Relaxed structures: amorphous SiO2/HfO2 with an oxide layer of 75% W and 25% Ga

Each slab has the added oxide between SiO2 below and HfO2 above. Learned potentials melted, quenched and relaxed it. DFT then relaxed only its middle, for up to 12 steps.

A slab (Ga2Hf24O117Si24W6), relaxed in r2SCAN:
173
Lattice="10.5 0 0 0 10.5 0 0 0 30" pbc="T T F"
O 8.124 0.929 5.12
O 9.106 3.44 5.321
O 7.974 6.078 5.264
O 7.489 8.835 5.337
O 5.513 0.102 5.433
O 0.269 1.223 5.392
Si 9.298 1.867 5.758
Si 7.098 10.354 5.782
O 2.879 0.58 5.932
O 4.642 2.486 6.025
Si 8.251 4.642 6.043
Si 7.268 7.373 6.018
O 5.643 7.14 6.057
O 6.774 4.021 6.242
O 1.047 9.253 6.197
Si 1.318 0.357 6.313
Si 4.408 0.924 6.317
O 4.247 4.987 6.279
O 2.831 7.26 6.376
Si 5.257 3.793 6.711
Si 4.265 6.544 6.7
Si 1.547 7.996 7.103
O 7.22 0.104 7.394
O 9.171 1.807 7.378
O 9.016 5.047 7.432
O 0.276 7.023 7.386
O 8.074 7.434 7.451
O 1.049 0.831 7.85
O 4.71 0.629 7.907
Si 9.333 6.546 8.006
O 5.75 8.758 8.21
O 5.366 3.629 8.324
O 4.401 6.579 8.322
Si 6.03 10.327 8.447
Si 10.263 1.562 8.531
O 2.059 8.61 8.511
O 2.837 3.448 8.884
O 0.2 3.02 9.046
Si 5.116 7.695 9.218
Si 4.314 3.559 9.527
O 9.33 6.639 9.622
O 9.776 0.641 9.79
Si 1.496 3.576 9.817
O 6.394 0.127 9.978
Si 2.522 8.816 10.047
O 1.333 5.157 10.083
O 6.286 7.112 10.141
O 4.111 8.53 10.16
O 4.527 4.901 10.409
O 4.48 2.306 10.574
O 2.202 10.266 10.64
O 1.869 7.641 10.912
O 9.782 8.768 11.049
O 1.651 2.775 11.205
Si 9.416 7.168 11.162
Si 9.591 10.349 11.179
Si 1.542 6.141 11.35
Si 6.604 10.43 11.576
Si 6.467 7.357 11.729
Ga 1.965 1.115 11.777
O 8.178 0.18 11.857
Si 4.359 5.186 11.99
O 0.045 6.325 11.979
O 8.025 7.003 11.982
O 6.216 8.936 12.08
Si 4.684 2.228 12.188
O 2.786 5.538 12.213
O 0.159 0.493 12.338
O 5.828 1.101 12.377
O 5.393 6.362 12.459
O 4.759 3.768 12.701
O 3.375 1.579 13.013
O 9.219 2.335 13.611
Si 10.253 1.109 13.875
O 8.482 4.98 14.131
O 6.496 2.901 14.293
O 1.141 1.611 14.425
O 2.745 6.827 14.416
O 9.541 -0.001 14.79
Ga 2.803 2.113 14.849
W 8.071 3.277 14.776
O 9.817 7.343 14.769
O 2.944 3.956 14.991
W 3.076 5.676 15.615
W 8.994 6.127 15.618
O 10.403 4.547 15.881
O 2.647 9.525 15.933
O 8.419 1.971 16.104
O 4.794 5.906 16.063
O 7.388 6.763 16.052
O 6.979 10.039 16.223
O 7.824 4.296 16.425
O 3.417 1.484 16.481
W 8.621 10.415 16.48
O 1.901 6.024 16.959
O 9.37 8.899 17.068
O 5.852 3.154 17.361
Hf 6.28 5.363 17.432
W 3.041 10.22 17.446
O 9.65 6.237 17.475
W 0.558 4.633 17.595
O 2.041 3.568 17.729
O 8.75 0.738 18.122
Hf 7.79 2.683 18.095
Hf 4.05 2.93 18.154
O 4.148 8.928 18.206
O 1.505 10.386 18.329
O 9.942 3.329 18.357
O 4.512 5.037 18.582
O 6.933 6.91 18.652
O 4.034 0.933 18.806
Hf 8.964 7.84 18.813
O 7.469 4.487 18.955
O 0.599 5.312 19.336
O 7.483 9.244 19.288
Hf 5.625 8.459 19.546
O 6.852 1.828 19.595
O 0.303 8.34 19.616
O 3.927 3.031 20.132
O 1.655 1.73 20.422
Hf 0.225 3.267 20.445
Hf 0.521 10.433 20.358
O 9.603 1.553 20.466
O 8.996 6.792 20.509
O 2.665 6.874 20.517
Hf 7.689 0.376 20.569
Hf 3.93 5.25 20.57
Hf 7.313 5.62 20.595
Hf 3.545 1.127 20.75
O 5.507 6.886 20.69
Hf 0.783 6.7 20.792
O 5.665 9.934 20.97
O 2.316 9.896 21.1
O 9.177 4.273 21.153
O 1.999 4.398 21.159
O 5.756 4.44 21.196
O 9.272 9.67 21.151
O 0.456 0.435 22.735
O 3.955 0.442 22.731
O 7.455 0.442 22.733
O 0.459 5.685 22.739
O 3.956 5.693 22.736
O 7.455 5.695 22.739
O 0.458 3.159 22.929
O 3.957 3.167 22.932
O 7.46 3.168 22.927
O 0.456 8.409 22.92
O 3.957 8.416 22.934
O 7.455 8.416 22.932
Hf 2.206 4.281 23.221
Hf 5.708 4.285 23.217
Hf 9.21 4.283 23.22
Hf 2.205 9.529 23.213
Hf 5.706 9.533 23.219
Hf 9.207 9.531 23.214
Hf 0.456 1.692 24.32
Hf 3.955 1.694 24.317
Hf 7.456 1.698 24.316
Hf 0.456 6.947 24.318
Hf 3.955 6.944 24.323
Hf 7.456 6.948 24.323
O 2.205 0.399 24.685
O 5.703 0.404 24.688
O 9.205 0.402 24.687
O 2.204 2.841 24.749
O 5.709 2.845 24.741
O 9.207 2.844 24.746
O 2.209 5.652 24.693
O 5.704 5.654 24.691
O 9.207 5.654 24.692
O 2.201 8.094 24.744
O 9.21 8.096 24.743
O 5.707 8.096 24.751

A slab (Ga2Hf24O117Si24W6), relaxed in r2SCAN:
173
Lattice="10.5 0 0 0 10.5 0 0 0 30" pbc="T T F"
O 7.371 4.934 5.202
O 4.651 5.591 5.174
O 1.428 1.684 5.449
O 9.384 2.866 5.444
O 2.756 3.813 5.41
O 6.246 7.569 5.388
O 9.777 0.232 5.713
Si 6.162 5.963 5.691
O 4.251 1.66 5.876
Si 10.389 1.69 6.017
Si 8.045 3.649 6.03
Si 3.29 5.213 5.992
O 2.093 6.323 6.005
O 6.211 10.37 6.014
Si 2.782 2.344 6.098
O 6.855 2.518 6.053
O 8.3 8.687 6.162
Si 6.706 8.83 6.334
O 0.492 8.458 6.352
Si 5.757 1.38 6.489
Si 9.676 9.382 6.597
Si 1.117 7.121 7.043
O 6.214 5.723 7.296
O 8.59 4.231 7.47
O 3.717 4.89 7.522
O 10.267 6.33 7.529
O 10.495 1.789 7.649
O 2.528 2.356 7.716
O 6.161 8.542 7.831
O 5.701 1.542 8.102
O 9.468 9.701 8.168
O 0.676 4.146 8.334
Si 9.78 4.975 8.295
Si 5.046 5.304 8.328
O 2.06 7.514 8.314
Si 1.121 2.605 8.49
O 5.501 3.98 9.156
Si 6.353 7.847 9.311
Si 5.542 2.39 9.45
O 5.287 6.576 9.36
O 8.007 7.785 9.426
Si 9.133 8.98 9.562
O 9.233 5.188 9.773
Si 1.524 7.636 9.911
O 1.263 2.206 10.045
O 0.09 8.428 10.005
O 6.814 1.864 10.272
O 4.21 2.059 10.312
O 1.094 6.162 10.481
O 8.484 10.142 10.496
O 9.286 2.14 10.647
O 6 8.599 10.736
O 2.696 8.212 10.852
Si 8.071 1.142 10.952
Si 10.245 5.454 11.007
Si 0.215 2.522 11.248
O 0.194 4.064 11.674
Si 3.806 1.867 11.857
O 2.893 0.532 12.006
O 9.32 6.276 12.02
O 2.864 3.075 12.439
Si 6.164 8.475 12.358
O 7.739 1.108 12.527
O 0.442 9.325 12.546
O 0.509 1.62 12.556
Ga 3.229 8.018 12.577
O 5.148 1.859 12.751
O 4.991 7.431 12.901
O 7.647 8.023 12.901
O 5.841 9.893 13.035
W 1.411 0.089 13.139
O 1.878 6.863 13.237
Si 6.343 0.913 13.327
Si 8.44 6.655 13.296
O 3.912 5.006 13.714
O 7.152 5.708 13.687
Si 2.728 3.832 13.866
O 2.891 9.327 13.881
O 1.308 4.507 14.2
W 5.468 5.553 14.517
O 9.55 6.476 14.499
W 0.97 6.471 14.7
O 6.609 1.292 14.837
O 1.096 0.278 14.892
O 3.235 2.812 15.052
O 5.828 4.141 15.37
O 0.909 8.127 15.358
Ga 2.263 9.472 15.706
O 9.045 1.861 15.925
O 4.952 6.617 15.851
O 2.18 6.041 16.003
O 3.164 0.348 16.697
Hf 7.106 1.576 16.712
O 1.359 2.24 16.702
O 6.545 9.913 16.733
W 3.422 2.289 16.872
O 5.157 2.05 16.955
W 10.199 2.675 17.01
O 10.147 4.445 17.241
O 2.773 8.457 17.243
O 3.345 4.056 17.491
Hf 3.448 6.597 17.457
O 7.383 3.397 17.611
O 5.239 8.114 18.359
W 6.578 9.407 18.42
O 7.618 0.682 18.616
O 8.114 8.489 18.576
O 9.843 2.17 18.679
Hf 3.143 9.93 18.729
O 3.195 1.856 18.752
O 1.981 6.056 18.82
O 4.845 5.734 18.86
O 8.437 5.866 18.972
O 1.387 0.075 19.063
O 5.111 0.06 19.117
Hf 6.725 4.575 19.068
Hf 9.906 4.476 19.394
Hf 3.226 4.243 19.624
O 5.317 3.339 19.708
O 1.214 3.552 19.683
O 3.178 8.245 20.044
O 8.287 3.519 20.182
O 10.279 8.155 20.343
Hf 8.428 1.52 20.355
Hf 1.557 1.59 20.4
Hf 5.036 7.19 20.443
Hf 8.441 7.37 20.364
Hf 4.812 1.59 20.52
Hf 1.469 7.166 20.482
O 6.629 8.439 20.549
O 3.188 0.352 20.93
O 10.324 5.679 20.904
O 6.63 5.837 20.858
O 10.185 0.84 20.974
O 6.686 0.851 21.033
O 3.204 2.879 21.048
O 3.271 5.784 21
O 1.459 1.732 22.6
O 4.954 1.73 22.594
O 8.463 1.733 22.592
O 1.46 6.98 22.596
O 4.957 6.981 22.596
O 8.461 6.984 22.594
O 1.458 4.458 22.79
O 4.955 4.46 22.785
O 8.457 4.462 22.787
O 1.46 9.707 22.788
O 4.956 9.709 22.792
O 8.46 9.713 22.788
Hf 3.207 0.328 23.085
Hf 6.708 0.327 23.079
Hf 10.211 0.329 23.081
Hf 3.206 5.579 23.081
Hf 6.706 5.578 23.079
Hf 10.207 5.578 23.079
Hf 1.457 2.994 24.181
Hf 4.956 2.993 24.175
Hf 8.457 2.992 24.174
Hf 1.458 8.243 24.179
Hf 4.957 8.242 24.18
Hf 8.459 8.245 24.176
O 6.708 1.703 24.545
O 6.709 6.954 24.548
O 10.208 6.955 24.548
O 3.209 1.705 24.554
O 10.208 1.704 24.551
O 3.207 4.146 24.607
O 6.704 4.143 24.601
O 10.205 4.145 24.605
O 3.207 6.953 24.551
O 3.206 9.395 24.612
O 6.708 9.394 24.605
O 10.208 9.396 24.606

A slab (Ga2Hf24O117Si24W6), relaxed in r2SCAN:
173
Lattice="10.5 0 0 0 10.5 0 0 0 30" pbc="T T F"
O 0.847 8.879 5.008
O 0.932 1.259 5.224
O 0.265 6.257 5.335
O 2.784 7.264 5.351
Si 1.23 7.497 5.778
O 1.045 3.868 5.929
Si 0.783 10.255 5.859
O 8.918 4.305 5.997
O 5.348 8.243 5.961
O 4.71 5.647 6.088
Si 10.377 4.962 6.242
Si 4.135 7.156 6.207
Si 1.398 2.364 6.353
O 9.794 10.191 6.456
O 8.168 1.87 6.579
O 4.761 0.127 6.745
O 2.973 2.084 6.654
O 6.418 3.913 6.775
O 2.071 10.156 6.878
Si 7.937 3.423 6.952
Si 5.804 9.42 7.029
O 7.31 9.97 6.96
Si 8.584 0.428 7.203
Si 3.33 0.616 7.284
Si 5.347 4.935 7.404
O 1.03 7.616 7.408
O 0.608 2.029 7.734
O 10.328 5.417 7.804
O 3.703 7.353 7.766
O 4.253 4.157 8.313
O 5.888 6.121 8.426
O 8.192 3.64 8.526
O 5.713 8.797 8.532
Si 0.256 6.779 8.573
O 9.165 0.664 8.725
Si 4.938 7.411 8.823
O 3.46 0.611 8.892
Si 0.022 1.497 9.141
O 9.527 7.787 9.088
Si 4.045 3.72 9.861
O 1.095 6.418 9.902
O 1.125 0.687 10.025
O 10.206 2.824 10
Si 8.835 3.658 9.989
Si 2.718 0.988 10.25
O 2.969 2.591 10.308
O 5.542 3.265 10.251
O 4.429 7.382 10.35
O 8.947 5.179 10.454
Si 9.199 8.434 10.567
O 3.566 4.963 10.736
O 8.241 9.747 10.652
O 7.964 2.978 11.159
O 0.189 8.428 11.302
O 6.302 1.104 11.448
Si 0.939 6.961 11.449
O 8.276 7.421 11.445
O 3.393 0.156 11.47
Si 6.425 2.69 11.451
Si 3.871 6.349 11.472
Si 7.139 10.226 11.773
Si 8.818 5.97 11.857
O 5.804 9.286 11.866
O 2.433 6.855 12.042
O 10.374 6.077 12.348
Si 4.421 9.889 12.482
O 5.052 6.036 12.567
O 5.943 3.474 12.812
O 7.714 5.401 12.89
O 7.937 10.408 13.127
Si 6.161 5.056 13.223
O 3.723 8.648 13.294
O 4.67 0.213 13.9
Ga 8.23 0.727 14.673
O 10.105 0.686 14.769
O 5.991 5.025 14.848
O 1.279 6.923 14.957
W 3.87 9.356 15.093
O 7.517 2.25 15.28
O 1.305 4.492 15.302
O 2.177 9.709 15.355
O 2.058 2.019 15.505
Ga 6.059 3.2 15.55
O 4.466 7.745 15.789
O 7.721 9.763 15.825
W 0.785 0.819 16.15
O 4.415 2.632 16.097
O 9.467 7.196 16.214
W 2.598 3.73 16.337
O 3.775 5.095 16.277
W 0.611 6.176 16.321
O 4.622 10.354 16.436
O 9.513 4.777 16.739
Hf 5.429 6.215 16.689
O 10.171 9.674 16.838
W 8.672 8.72 16.903
O 10.404 1.921 17.087
O 6.598 4.29 17.115
O 7.011 7.388 17.157
O 1.344 7.303 17.533
O 1.529 4.788 17.572
O 2.058 0.384 17.68
Hf 4.1 1.305 17.733
W 8.244 4.345 17.901
O 2.8 2.915 18.024
O 8.316 8.94 18.677
O 5.508 2.119 18.809
O 8.648 2.905 18.787
O 5.263 6.158 18.78
O 8.006 5.646 19.105
O 5.584 9.165 19.157
Hf 6.753 7.608 19.316
O 0.136 5.714 19.397
O 0.258 9.264 19.373
O 0.744 2.228 19.612
Hf 1.637 4.112 19.611
Hf 1.347 7.473 19.604
Hf 1.58 0.304 19.657
O 3.547 0.826 19.903
O 2.681 6.045 20.081
O 2.68 8.944 20.179
O 3.422 3.714 20.493
O 8.5 0.594 20.714
Hf 4.934 2.307 20.683
Hf 4.508 5.572 20.724
Hf 9.538 2.301 20.831
O 8.204 7.574 20.831
Hf 4.534 9.438 20.762
Hf 9.344 5.713 20.939
Hf 9.38 9.353 20.854
O 8.5 3.959 21.148
O 5.435 7.463 21.145
O 0.527 4.106 21.335
O 5.774 4.084 21.265
O 0.3 7.496 21.332
O 0.469 0.404 21.374
O 5.645 0.52 21.373
O 9.744 2.267 22.947
O 4.497 2.269 22.951
O 4.492 5.761 22.953
O 9.741 5.761 22.955
O 4.495 9.26 22.954
O 9.743 9.258 22.953
O 1.769 2.264 23.148
O 7.02 2.262 23.143
O 7.019 9.261 23.148
O 1.767 5.763 23.156
O 7.018 5.761 23.15
O 1.769 9.26 23.151
Hf 0.657 0.512 23.434
Hf 5.907 0.512 23.437
Hf 0.654 4.012 23.44
Hf 5.903 4.011 23.436
Hf 0.654 7.512 23.443
Hf 5.904 7.51 23.437
Hf 3.241 2.263 24.535
Hf 8.491 2.263 24.532
Hf 3.24 5.761 24.54
Hf 8.489 5.76 24.538
Hf 3.24 9.26 24.538
Hf 8.489 9.26 24.536
O 4.535 0.514 24.907
O 9.783 0.514 24.901
O 4.532 4.011 24.909
O 9.783 4.011 24.912
O 4.531 7.511 24.908
O 9.781 7.512 24.913
O 2.094 0.513 24.961
O 7.344 0.514 24.961
O 2.092 4.01 24.967
O 7.342 4.011 24.961
O 2.091 7.514 24.971
O 7.341 7.512 24.963
